Relaxed structures from a DFT study of an O vacancy near the interface of SiO2 on the polar faces of 4H-SiC

They can include metastable forms and reference structures, such as a clean host or a free molecule. Learned potentials proposed many of the starting structures, and made any amorphous part.

A periodic cell (C182H16O125Si240), relaxed in HSE06:
563
Lattice="10.6704 11.089 0 -11.524 11.089 0 -0.8096 0.6209 25.9901" pbc="T T T"
C 4.054 4.636 0.511
C 3.63 15.725 0.512
C -7.931 7.628 0.639
C 3.163 7.626 0.634
C 0.965 5.303 0.733
C -4.944 6.865 0.713
C 6.151 6.864 0.711
C -2.827 9.036 0.707
C 8.271 9.033 0.712
C -3.561 12.14 0.741
C 7.535 12.138 0.745
C -6.59 12.725 0.655
C 4.508 12.724 0.658
C 0.543 16.392 0.734
C 1.884 2.383 0.774
C -1.086 3.056 0.806
C -1.917 6.07 0.819
C 0.18 8.292 0.816
C -5.792 9.82 0.789
C 5.303 9.819 0.793
C -8.781 10.564 0.772
C 2.316 10.563 0.772
C -0.674 11.206 0.776
C 10.422 11.205 0.782
C 1.46 13.472 0.773
C -1.509 14.143 0.8
C -4.494 14.982 0.787
C 6.604 14.981 0.791
C -2.34 17.16 0.812
C -0.246 19.382 0.817
Si 2.747 5.853 1.179
Si -7.899 13.988 1.242
Si 3.2 13.988 1.242
Si 2.324 16.943 1.181
Si -6.223 8.089 1.341
Si 4.872 8.087 1.34
Si -4.064 10.33 1.28
Si 7.032 10.328 1.282
Si -5.792 16.22 1.3
Si 5.307 16.22 1.302
Si 0.604 3.582 1.398
Si -2.363 4.323 1.405
Si -0.229 6.587 1.447
Si -3.247 7.326 1.357
Si 1.892 8.821 1.353
Si -1.118 9.503 1.384
Si -7.064 11.046 1.369
Si 4.033 11.046 1.372
Si -10.067 11.753 1.394
Si 1.031 11.753 1.392
Si -4.929 13.267 1.36
Si 6.169 13.266 1.363
Si 0.18 14.671 1.396
Si -2.788 15.411 1.396
Si -0.654 17.676 1.446
Si -3.673 18.412 1.355
Si 1.466 19.911 1.355
Si -1.545 20.591 1.388
Si -1.892 12.457 1.507
Si 9.204 12.457 1.512
C 2.748 5.843 3.131
C 2.324 16.933 3.131
C -3.223 7.321 3.239
C -6.221 8.074 3.224
C 4.875 8.073 3.223
C 1.904 8.806 3.239
C -4.064 10.314 3.197
C 7.033 10.313 3.199
C -7.063 11.037 3.248
C 4.034 11.037 3.249
C -4.931 13.241 3.244
C 6.166 13.241 3.247
C -7.905 13.987 3.169
C 3.194 13.988 3.169
C -5.799 16.201 3.2
C 5.299 16.201 3.202
C -3.65 18.409 3.238
C 1.477 19.896 3.241
C 0.618 3.609 3.274
C -2.363 4.357 3.275
C -0.224 6.572 3.299
C -1.1 9.522 3.265
C -10.057 11.758 3.272
C 1.041 11.757 3.269
C -1.923 12.478 3.34
C 9.174 12.478 3.344
C 0.192 14.698 3.272
C -2.79 15.447 3.268
C -0.649 17.661 3.297
C -1.526 20.611 3.268
Si 2.34 4.126 3.827
Si 4.446 6.341 3.827
Si -4.507 8.573 3.84
Si 6.589 8.572 3.839
Si -6.216 14.477 3.847
Si 4.882 14.477 3.849
Si 1.915 15.215 3.826
Si 4.02 17.431 3.828
Si 0.209 1.896 3.93
Si -0.654 4.844 3.9
Si -3.662 5.596 3.86
Si 1.495 7.072 3.856
Si -1.518 7.805 3.893
Si -7.492 9.308 3.87
Si 3.605 9.308 3.87
Si 0.617 10.026 3.885
Si -2.373 10.751 3.904
Si 8.724 10.751 3.906
Si -5.354 11.519 3.866
Si 5.743 11.518 3.868
Si -8.34 12.268 3.862
Si 2.757 12.268 3.862
Si -0.217 12.985 3.926
Si -3.227 13.723 3.893
Si 7.87 13.722 3.899
Si -1.08 15.933 3.896
Si -4.089 16.684 3.856
Si 1.07 18.162 3.856
Si -1.945 18.893 3.893
Si 0.19 21.115 3.887
C 2.343 4.124 5.737
C 4.452 6.343 5.73
C -4.508 8.565 5.738
C 6.588 8.565 5.737
C -6.213 14.469 5.746
C 4.886 14.468 5.748
C 1.917 15.213 5.735
C -4.084 16.684 5.746
C 4.027 17.432 5.73
C 1.067 18.162 5.749
C 0.2 1.896 5.802
C -0.655 4.848 5.777
C -3.656 5.595 5.75
C 1.493 7.072 5.75
C -1.513 7.806 5.774
C -7.49 9.304 5.763
C 3.606 9.304 5.763
C 0.62 10.028 5.777
C -2.374 10.753 5.782
C 8.722 10.753 5.785
C -5.355 11.505 5.756
C 5.742 11.505 5.759
C -8.341 12.261 5.764
C 2.757 12.261 5.763
C -0.226 12.985 5.798
C -3.228 13.72 5.772
C 7.869 13.719 5.778
C -1.082 15.937 5.772
C -1.941 18.896 5.773
C 0.193 21.118 5.779
Si 0.64 3.627 6.386
Si -2.37 4.359 6.378
Si 2.762 5.842 6.384
Si -0.216 6.577 6.373
Si -3.233 7.327 6.364
Si -6.212 8.066 6.372
Si 4.883 8.066 6.372
Si 1.907 8.797 6.391
Si -1.087 9.53 6.401
Si -4.083 10.276 6.397
Si 7.014 10.276 6.4
Si -7.06 11.025 6.393
Si 4.037 11.025 6.394
Si -10.043 11.756 6.408
Si 1.055 11.756 6.405
Si -1.946 12.483 6.386
Si 9.151 12.482 6.392
Si -4.939 13.225 6.378
Si 6.158 13.224 6.382
Si -7.912 13.98 6.389
Si 3.187 13.98 6.388
Si 0.214 14.716 6.38
Si -2.797 15.449 6.371
Si -5.796 16.199 6.36
Si 5.303 16.199 6.362
Si 2.337 16.932 6.382
Si -0.642 17.666 6.37
Si -3.661 18.416 6.362
Si 1.481 19.886 6.391
Si -1.514 20.619 6.402
C -0.212 6.58 8.248
C -3.234 7.331 8.239
C -2.792 15.444 8.247
C -5.798 16.199 8.241
C 5.301 16.199 8.244
C -0.636 17.67 8.243
C -3.662 18.421 8.236
C 0.645 3.625 8.263
C -2.365 4.354 8.255
C 2.759 5.84 8.281
C -6.209 8.063 8.265
C 4.886 8.063 8.266
C -9.189 8.796 8.28
C 1.907 8.795 8.28
C -1.085 9.533 8.283
C -4.082 10.279 8.287
C 7.014 10.278 8.29
C -7.062 11.02 8.288
C 4.036 11.019 8.289
C -10.044 11.757 8.297
C 1.054 11.757 8.293
C -1.947 12.478 8.256
C 9.15 12.476 8.263
C -4.943 13.213 8.259
C 6.155 13.212 8.264
C -7.91 13.973 8.286
C 3.189 13.972 8.286
C 0.22 14.715 8.255
C 2.335 16.929 8.277
C -1.512 20.623 8.285
Si -1.934 6.112 8.827
Si -1.482 14.192 8.845
Si -4.532 14.945 8.832
Si 6.566 14.943 8.838
Si -2.36 17.202 8.818
Si -1.056 3.1 8.856
Si 1.053 5.343 8.912
Si -4.932 6.829 8.888
Si -7.906 7.564 8.914
Si 3.189 7.564 8.916
Si 0.199 8.299 8.902
Si -2.8 9.044 8.904
Si -5.787 9.783 8.922
Si 5.31 9.782 8.926
Si -8.763 10.522 8.918
Si 2.333 10.52 8.917
Si -11.761 11.264 8.914
Si -0.663 11.264 8.907
Si -3.649 12.005 8.915
Si 7.448 12.003 8.923
Si -6.64 12.74 8.941
Si 4.457 12.738 8.943
Si -9.613 13.488 8.928
Si 1.485 13.488 8.923
Si -7.49 15.695 8.917
Si 3.609 15.695 8.916
Si 0.629 16.432 8.905
Si -5.36 17.918 8.885
Si -0.227 19.389 8.9
Si -3.227 20.134 8.905
C -1.044 3.082 10.717
C -1.934 6.114 10.674
C -1.468 14.177 10.703
C -4.54 14.934 10.68
C 6.558 14.93 10.687
C -2.358 17.205 10.663
C 1.051 5.336 10.819
C -4.93 6.826 10.783
C -7.901 7.565 10.817
C 3.193 7.564 10.819
C 0.195 8.291 10.791
C -2.801 9.042 10.797
C -5.786 9.782 10.825
C 5.312 9.78 10.831
C -8.766 10.522 10.805
C 2.33 10.52 10.804
C -11.764 11.269 10.805
C -0.666 11.27 10.797
C -3.645 12.009 10.824
C 7.452 12.004 10.835
C -9.614 13.495 10.833
C 1.484 13.494 10.826
C -7.485 15.694 10.822
C 3.614 15.693 10.82
C 0.631 16.425 10.809
C -5.359 17.915 10.778
C -0.231 19.381 10.788
C -3.227 20.131 10.798
C -6.642 12.738 10.868
C 4.455 12.735 10.87
Si -2.364 4.346 11.095
Si -2.79 15.439 11.082
Si -5.324 5.088 11.386
Si -0.257 6.556 11.397
Si -3.214 7.295 11.387
Si -9.198 8.796 11.414
Si 1.898 8.795 11.418
Si -1.083 9.539 11.394
Si -4.076 10.278 11.44
Si -10.05 11.761 11.412
Si 1.047 11.761 11.405
Si -4.917 13.252 11.449
Si 0.18 14.706 11.449
Si -5.752 16.179 11.384
Si 2.341 16.929 11.446
Si -0.679 17.642 11.381
Si -3.641 18.381 11.375
Si -1.509 20.627 11.399
Si -1.511 1.413 11.471
Si 0.604 3.615 11.46
Si 2.764 5.839 11.45
Si -6.194 8.058 11.46
Si 4.901 8.055 11.461
Si 7.023 10.272 11.454
Si -7.072 10.997 11.482
Si 4.024 10.994 11.483
Si -1.935 12.511 11.45
Si 6.18 13.247 11.457
Si -7.921 13.988 11.503
Si 3.176 13.987 11.499
C -2.357 4.325 12.818
C -2.782 15.419 12.804
C -5.277 5.075 13.263
C -0.285 6.524 13.296
C -3.195 7.262 13.28
C -9.216 8.792 13.286
C 1.879 8.791 13.292
C -1.08 9.552 13.262
C -4.075 10.278 13.329
C 7.022 10.264 13.35
C -10.047 11.761 13.268
C 1.051 11.762 13.261
C -5.706 16.167 13.262
C 2.361 16.944 13.348
C -0.702 17.606 13.273
C -3.62 18.346 13.262
C -1.504 20.633 13.27
C 0.561 3.616 13.411
C 2.782 5.853 13.352
C 4.917 8.047 13.399
C -6.175 8.052 13.4
C -7.072 10.981 13.406
C 4.02 10.975 13.406
C -1.94 12.536 13.424
C -4.901 13.267 13.379
C 6.194 13.257 13.389
C 0.14 14.71 13.399
C -1.519 1.427 13.462
C -7.94 14.009 13.468
C 3.156 14.007 13.46
Si -0.904 4.785 13.845
Si -3.458 5.429 13.789
Si -1.5 7.808 13.842
Si -1.326 15.875 13.828
Si -3.883 16.519 13.777
Si -1.92 18.88 13.817
Si -2.741 2.871 13.883
Si -6.539 6.294 13.912
Si 4.551 6.292 13.913
Si 1.421 7.066 13.892
Si -10.476 10.037 13.884
Si 0.618 10.042 13.881
Si -2.365 10.77 13.929
Si -3.165 13.966 13.865
Si 0.997 18.154 13.882
Si 0.223 1.864 14.001
Si 2.242 4.194 14.04
Si -4.43 8.522 13.958
Si 6.664 8.502 13.956
Si -7.538 9.215 14.023
Si 3.557 9.21 14.032
Si 8.73 10.736 13.977
Si -5.348 11.521 13.97
Si 5.742 11.508 13.978
Si -8.362 12.233 13.966
Si 2.733 12.233 13.962
Si -0.201 12.959 13.983
Si -6.172 14.505 13.962
Si 4.923 14.498 13.958
Si 1.82 15.284 14.033
C -2.378 4.404 15.133
C -2.798 15.495 15.118
H 1.266 7.139 15.34
H 0.831 18.224 15.328
O -1.966 18.949 15.444
O -6.3 6.161 15.539
O 4.78 6.163 15.542
O -1.555 7.937 15.471
O -10.426 10.207 15.528
O 0.666 10.215 15.524
O 6.99 8.474 15.585
O -4.101 8.558 15.588
O -7.774 8.954 15.638
O 8.738 10.399 15.607
O -2.357 10.506 15.559
O 5.627 11.519 15.596
O -5.436 11.558 15.589
O -8.573 12.111 15.595
O 2.517 12.118 15.591
O -0.005 12.75 15.643
O -5.998 14.733 15.592
O 5.087 14.716 15.587
O 1.559 15.585 15.646
O 0.427 1.65 15.661
O 1.976 4.497 15.652
O 3.331 8.941 15.651
Si -2.605 8.995 16.124
Si -3.034 19.957 16.142
H -2.396 4.45 16.218
Si -9.996 11.624 16.221
Si 1.091 11.635 16.215
H -2.815 15.537 16.203
Si -6.35 16.014 16.516
Si 4.758 16.004 16.508
H -0.707 1.78 17.104
Si 2.391 5.146 17.086
O 2.455 6.759 17.089
Si -8.008 8.265 17.099
Si 3.084 8.257 17.115
H -1.142 13.024 17.053
Si 1.977 16.243 17.075
O 2.04 17.856 17.069
Si 5.793 11.821 17.161
Si -5.285 11.888 17.15
O 7.002 12.877 17.32
O -4.085 12.954 17.323
O -7.66 15.649 17.387
O 3.447 15.659 17.385
O -4.838 5.288 17.647
O -2.337 8.932 17.69
O -6.637 12.574 17.74
O -5.297 16.413 17.671
O -2.769 19.695 17.691
O -6.545 8.235 17.765
O 4.538 8.211 17.804
O -9.885 11.485 17.822
O 1.204 11.495 17.815
O 4.45 12.503 17.779
O 6.12 10.39 17.867
O -4.999 10.459 17.878
O -1.511 12.878 17.932
O -1.106 1.565 17.956
O -9.008 9.099 18.059
O 2.076 9.104 18.058
O 1.493 4.613 18.32
O 1.077 15.725 18.311
Si 8.154 13.272 18.382
Si -2.945 13.427 18.372
O -2.41 3.805 18.502
O -2.9 15.064 18.493
Si -5.514 9.114 18.628
Si 5.596 9.07 18.659
O -2.154 6.498 18.783
Si -9.631 10.309 18.936
Si 1.467 10.323 18.933
Si -2.718 8.01 18.956
O -4.328 8.101 19.042
Si -3.17 18.805 18.997
Si -6.995 13.326 19.133
Si 4.088 13.309 19.146
O -4.766 19.133 19.113
Si -5.253 5.042 19.235
O -8.555 13.715 19.259
O 2.525 13.715 19.26
Si -5.722 16.157 19.261
O -6.069 14.594 19.415
O 5.021 14.578 19.387
Si -2.438 5.073 19.514
Si -2.926 16.381 19.481
Si 1.867 3.731 19.641
Si 1.434 14.839 19.635
O -0.375 21.069 19.631
O 0.058 10.032 19.655
H -6.807 17.026 19.704
H 4.365 17.03 19.698
O 7.71 12.589 19.779
O -3.341 12.688 19.761
O -6.252 9.587 19.969
O 4.868 9.602 19.983
O -3.922 5.229 20.136
O 0.515 3.02 20.169
O -8.61 10.66 20.166
O 2.498 10.658 20.157
O 0.047 14.194 20.159
O -4.402 16.388 20.175
O -2.395 19.495 20.238
O -2.089 8.664 20.275
O -6.6 12.274 20.281
O 4.477 12.29 20.328
O -1.789 16.076 20.604
O -1.379 4.794 20.693
Si -7.058 10.784 20.665
Si 4.041 10.783 20.678
Si -1.024 9.744 20.819
Si -1.459 20.698 20.77
O 2.412 4.672 20.871
O 2.002 15.77 20.865
O 9.144 10.867 21.204
Si -0.525 3.558 21.299
O -1.84 11.069 21.279
Si 8.23 12.206 21.252
Si -2.852 12.345 21.255
Si -0.996 14.806 21.25
O -1.501 2.356 21.734
O -2.017 13.659 21.726
O 1.022 6.7 21.767
O 0.654 17.836 21.759
O -0.269 9.039 22.072
O -0.682 20.118 22.072
Si 1.63 5.249 22.176
O -6.571 10.701 22.209
O 4.505 10.679 22.228
O 6.915 12.007 22.198
O -4.176 12.07 22.176
Si 1.227 16.371 22.162
O 0.404 4.201 22.484
O -0.053 15.389 22.453
Si 0.175 7.656 22.762
Si -0.23 18.745 22.766
Si -5.463 11.555 23.046
Si 5.617 11.526 23.065
O -1.139 6.809 23.229
O -1.54 17.887 23.223
O 2.518 5.501 23.508
O 2.104 16.588 23.506
O -6.297 12.671 23.837
O 4.799 12.664 23.839
O 1.138 7.94 24.038
O -2.266 4.466 24.127
O -2.689 15.559 24.13
O 0.712 19.026 24.057
O -7.418 14.795 24.236
O 3.691 14.795 24.241
O -1.337 2.042 24.348
O -6.027 6.001 24.324
O -7.168 8.19 24.287
O 3.927 8.19 24.285
O -4.431 8.26 24.302
O -4.913 10.673 24.271
O 6.159 10.655 24.301
O -1.772 13.123 24.329
O -6.461 17.089 24.322
O -4.854 19.341 24.304
O -8.716 10.125 24.354
O 2.382 10.125 24.353
O -2.379 10.377 24.357
O -11.101 11.256 24.355
O 0.001 11.259 24.351
O -8.897 12.675 24.382
O 2.203 12.678 24.385
O -2.819 21.479 24.357
Si -1.513 5.885 24.493
Si -1.924 16.973 24.491
Si -7.858 16.269 24.611
Si 3.248 16.268 24.613
Si -5.785 7.522 24.837
Si 5.31 7.52 24.834
Si -8.661 8.572 24.782
Si 2.432 8.57 24.775
Si -3.784 9.686 24.841
Si 7.31 9.68 24.848
Si -7.444 13.298 24.758
Si 3.657 13.298 24.761
Si -9.6 11.329 24.921
Si 1.5 11.331 24.922
Si -1.465 11.634 24.903
Si 9.63 11.637 24.911
Si -2.302 3.129 25.074
Si -2.725 14.216 25.066
O -0.105 5.677 25.311
O -0.52 16.758 25.313
O -2.554 6.763 25.377
O -4.075 13.239 25.357
O 7.02 13.237 25.36
O -2.96 17.863 25.372
H 0.991 3.011 25.67
H -0.649 8.866 25.712
H -6.63 10.452 25.686
H 4.464 10.451 25.691
H 0.568 14.101 25.669
H -5.275 15.589 25.683
H 5.825 15.589 25.687
H -1.074 19.958 25.713
